Relaxed surfaces of Rh (Fm-3m)

Miller indices refer to the conventional cell with roughly a = 3.8 Å. A slab's termination, or an adsorbate's site, needn't be the most stable one. Unless it was free, the lattice is the bulk crystal's, which may come from another functional.

A (210) slab (Rh10), relaxed in RPBE:
10
Lattice="3.8531 0 0 -1.9266 4.3079 0 0 0 22.0943" pbc="T T F"
Rh 1.927 4.306 7.297
Rh 1.927 1.721 8.093
Rh 0 3.429 8.856
Rh 0 0.871 9.767
Rh 1.927 2.602 10.634
Rh 0 4.291 11.46
Rh 0 1.714 12.327
Rh 1.927 3.464 13.238
Rh 1.927 0.864 14.002
Rh 0 2.587 14.797

A (210) slab with CO added as an adsorbate (CORh30), relaxed in RPBE with the first 15 atoms held:
32
Lattice="-5.7797 4.3079 0 -5.7797 -4.3079 0 0 0 22.0943" pbc="T T F"
Rh -7.706 -0.002 6.047
Rh -3.853 -0.002 6.047
Rh -5.78 4.306 6.047
Rh -7.706 -2.587 6.843
Rh -3.853 -2.587 6.843
Rh -5.78 1.721 6.843
Rh -9.633 -0.879 7.606
Rh -5.78 -0.879 7.606
Rh -1.927 -0.879 7.606
Rh -5.78 -3.437 8.517
Rh -7.706 0.871 8.517
Rh -3.853 0.871 8.517
Rh -7.706 -1.706 9.384
Rh -3.853 -1.706 9.384
Rh -5.78 2.602 9.384
Rh -9.632 -0.013 10.215
Rh -5.781 -0.013 10.214
Rh -1.927 -0.005 10.224
Rh -5.78 -2.593 11.086
Rh -7.707 1.726 11.058
Rh -3.853 1.714 11.086
Rh -3.853 -0.865 11.958
Rh -7.707 -0.844 11.996
Rh -5.782 3.442 11.958
Rh -9.637 0.865 12.751
Rh -5.777 0.865 12.751
Rh -1.927 0.893 12.884
Rh -5.747 -1.684 13.556
Rh -7.707 2.595 13.618
Rh -3.888 2.624 13.556
C -1.918 0.026 14.663
O -1.908 0.222 15.832

A (210) slab with CO added as an adsorbate (CORh30), relaxed in RPBE with the first 15 atoms held:
32
Lattice="-5.7797 4.3079 0 -5.7797 -4.3079 0 0 0 22.0943" pbc="T T F"
Rh -7.706 -0.002 6.047
Rh -3.853 -0.002 6.047
Rh -5.78 4.306 6.047
Rh -7.706 -2.587 6.843
Rh -3.853 -2.587 6.843
Rh -5.78 1.721 6.843
Rh -9.633 -0.879 7.606
Rh -5.78 -0.879 7.606
Rh -1.927 -0.879 7.606
Rh -5.78 -3.437 8.517
Rh -7.706 0.871 8.517
Rh -3.853 0.871 8.517
Rh -7.706 -1.706 9.384
Rh -3.853 -1.706 9.384
Rh -5.78 2.602 9.384
Rh -9.644 -0.004 10.217
Rh -5.78 -0.02 10.214
Rh -1.916 -0.003 10.217
Rh -5.779 -2.58 11.102
Rh -7.705 1.714 11.078
Rh -3.854 1.714 11.078
Rh -7.709 -0.85 11.983
Rh -3.85 -0.85 11.983
Rh -5.779 3.465 11.987
Rh -9.629 0.87 12.754
Rh -5.78 0.877 12.752
Rh -1.93 0.87 12.755
Rh -7.703 2.601 13.548
Rh -3.856 2.602 13.548
Rh -5.78 -1.734 13.63
C -5.772 -1.5 15.465
O -5.767 -1.366 16.621
